Relaxed structures from a DFT study of gaseous TiOF2; name: difluorooxotitanium

They can include metastable forms and fragments. An ion may have rearranged or come apart. Learned potentials proposed many of the starting structures.

The neutral form of TiOF2 (2 F, 1 O and 1 Ti atoms, singlet), relaxed in ωB97X-D3(BJ):
4
pbc="F F F"
Ti -0.01 -0.027 -0.012
O -0.341 0.736 -1.365
F -1.315 -0.059 1.221
F 1.666 -0.649 0.157

The cation of TiOF2 (2 F, 1 O and 1 Ti atoms, charge +1, doublet), relaxed in ωB97X-D3(BJ):
4
pbc="F F F"
Ti -0.081 -0.29 -0.066
O -0.343 0.837 -1.404
F -1.143 -0.008 1.227
F 1.567 -0.538 0.244

The anion of TiOF2 (2 F, 1 O and 1 Ti atoms, charge -1, doublet), relaxed in ωB97X-D3(BJ):
4
pbc="F F F"
Ti -0.01 0.027 -0.047
O -0.336 0.827 -1.466
F -1.335 -0.092 1.291
F 1.682 -0.762 0.223
